Relaxed structures: F-43m CdSe(110) on R-3m CuCrO2(1-102)

2 cells of CdSe(110) on 3 of CuCrO2(1-102), with [001] along [1-10-1]; the film is strained by +3.1% and −2.4% in the plane and +0.2% along its normal. The learned potential PET-MAD placed the film on the substrate, for up to three pairs of terminations. DFT then relaxed up to 6 Å on each side of the interface, with the rest of the substrate held and the rest of the film rigid, and the same atoms of each slab alone.

The interface (22 Cd, 24 Cr, 24 Cu, 48 O and 22 Se atoms), relaxed in r2SCAN+rVV10:
140
Lattice="0 5.962 0 -8.9077 0 0 0 0 56" pbc="T T F"
O -8.906 3.904 7.15
O -5.936 3.904 7.15
O -2.967 3.904 7.15
Cr -7.422 2.896 7.738
Cr -4.452 2.896 7.738
Cr -1.483 2.896 7.738
Cu -8.906 5.671 7.72
Cu -5.937 5.671 7.72
Cu -2.968 5.671 7.72
O -5.94 1.534 8.113
O -2.97 1.534 8.113
O -0.001 1.534 8.113
O -7.423 3.154 9.655
O -4.453 3.154 9.655
O -1.484 3.154 9.655
Cr -5.939 1.928 10.096
Cr -2.97 1.928 10.096
Cr -0.001 1.928 10.096
Cu -7.422 4.929 10.148
Cu -4.453 4.929 10.148
Cu -1.483 4.929 10.148
O -7.424 0.74 10.629
O -4.455 0.74 10.629
O -1.486 0.74 10.629
O -5.939 2.414 12.04
O -2.969 2.414 12.04
O 0 2.414 12.04
Cr -7.423 1.199 12.555
Cr -4.454 1.199 12.555
Cr -1.485 1.199 12.555
Cu -5.939 4.18 12.555
Cu -2.969 4.18 12.555
Cu 0 4.18 12.555
O -5.939 5.946 13.07
O -2.969 5.946 13.07
O 0 5.946 13.07
O -7.423 1.718 14.472
O -4.454 1.718 14.472
O -1.485 1.718 14.472
Cr -5.939 0.502 14.987
Cr -2.969 0.502 14.987
Cr 0 0.502 14.987
Cu -7.423 3.484 14.987
Cu -4.454 3.484 14.987
Cu -1.485 3.484 14.987
O -7.423 5.25 15.501
O -4.454 5.25 15.501
O -1.485 5.25 15.501
O -5.939 1.021 16.904
O -2.969 1.021 16.904
O 0 1.021 16.904
Cu -5.939 2.787 17.419
Cu -2.969 2.787 17.419
Cu 0 2.787 17.419
Cr -7.423 5.768 17.419
Cr -4.454 5.768 17.419
Cr -1.485 5.768 17.419
O -5.939 4.553 17.933
O -2.969 4.553 17.933
O 0 4.553 17.933
O -7.423 0.324 19.335
O -4.454 0.324 19.335
O -1.485 0.324 19.335
Cu -7.423 2.09 19.85
Cu -4.454 2.09 19.85
Cu -1.485 2.09 19.85
Cr -5.939 5.071 19.85
Cr -2.969 5.071 19.85
Cr 0 5.071 19.85
O -7.417 3.854 20.353
O -4.454 3.855 20.388
O -1.491 3.854 20.353
O -8.906 5.553 21.76
O -5.934 5.575 21.778
O -2.972 5.575 21.778
Cu -8.906 1.35 22.283
Cu -5.93 1.377 22.329
Cu -2.975 1.377 22.329
Cr -7.41 4.349 22.276
Cr -1.494 4.349 22.276
Cr -4.452 4.362 22.332
O -8.906 3.129 22.749
O -5.927 3.147 22.868
O -2.978 3.147 22.868
O -7.446 4.864 24.151
O -4.452 4.893 24.244
O -1.458 4.864 24.151
Cu -4.452 0.778 24.526
Cu -7.452 0.722 24.565
Cu -1.452 0.722 24.565
Cr -8.905 3.553 24.62
Cr -5.972 3.664 24.804
Cr -2.931 3.664 24.804
O -7.463 2.447 25.204
O -1.44 2.447 25.204
O -4.451 2.475 25.317
Cd -8.904 0.618 26.943
Se -6.527 5.161 27.014
Se -2.374 5.162 27.014
Cd -4.451 0.914 27.175
Se -8.904 2.22 29.068
Cd -6.699 3.731 29.201
Cd -2.201 3.73 29.201
Se -4.45 2.326 29.338
Cd -8.901 0.795 31.319
Cd -4.447 0.672 31.399
Se -6.709 5.253 31.368
Se -2.186 5.253 31.368
Se -8.899 2.265 33.519
Se -4.446 2.265 33.519
Cd -6.673 3.72 33.519
Cd -2.219 3.72 33.519
Cd -8.9 0.739 35.684
Cd -4.446 0.739 35.684
Se -6.673 5.246 35.684
Se -2.219 5.246 35.684
Se -8.899 2.265 37.849
Se -4.446 2.265 37.849
Cd -6.673 3.72 37.849
Cd -2.219 3.72 37.849
Cd -8.9 0.739 40.014
Cd -4.446 0.739 40.014
Se -6.673 5.246 40.014
Se -2.219 5.246 40.014
Se -8.899 2.265 42.179
Se -4.446 2.265 42.179
Cd -6.673 3.72 42.179
Cd -2.219 3.72 42.179
Cd -8.895 0.702 44.295
Cd -4.441 0.702 44.295
Se -6.668 5.204 44.374
Se -2.214 5.204 44.374
Se -8.894 2.248 46.46
Se -4.44 2.248 46.46
Cd -6.666 3.702 46.607
Cd -2.212 3.702 46.607
Cd -8.894 0.261 48.144
Cd -4.44 0.261 48.144
Se -6.666 5.077 48.841
Se -2.212 5.077 48.841

The strained slab of F-43m CdSe(110) alone (22 Cd and 22 Se atoms), relaxed in r2SCAN+rVV10:
44
Lattice="0 5.962 0 -8.9077 0 0 0 0 35.84" pbc="T T F"
Se -6.659 5.1 6.932
Se -2.207 5.101 6.929
Cd -8.886 0.282 7.626
Cd -4.433 0.285 7.625
Cd -6.663 3.726 9.164
Cd -2.209 3.726 9.162
Se -8.89 2.269 9.308
Se -4.438 2.27 9.31
Se -6.665 5.227 11.394
Se -2.211 5.226 11.395
Cd -8.89 0.724 11.471
Cd -4.435 0.724 11.473
Se -8.895 2.288 13.589
Se -4.441 2.288 13.589
Cd -6.668 3.743 13.589
Cd -2.214 3.743 13.589
Cd -8.895 0.762 15.754
Cd -4.441 0.762 15.754
Se -6.668 5.269 15.754
Se -2.214 5.269 15.754
Se -8.895 2.288 17.919
Se -4.441 2.288 17.919
Cd -6.668 3.743 17.919
Cd -2.214 3.743 17.919
Cd -8.895 0.762 20.084
Cd -4.441 0.762 20.084
Se -6.668 5.269 20.084
Se -2.214 5.269 20.084
Se -8.895 2.288 22.249
Se -4.441 2.288 22.249
Cd -6.668 3.743 22.249
Cd -2.214 3.743 22.249
Cd -8.89 0.725 24.365
Cd -4.436 0.725 24.365
Se -6.663 5.226 24.444
Se -2.21 5.226 24.444
Se -8.889 2.271 26.53
Se -4.435 2.271 26.53
Cd -6.661 3.725 26.677
Cd -2.207 3.725 26.677
Cd -8.889 0.284 28.214
Cd -4.435 0.284 28.214
Se -6.661 5.101 28.911
Se -2.207 5.101 28.911
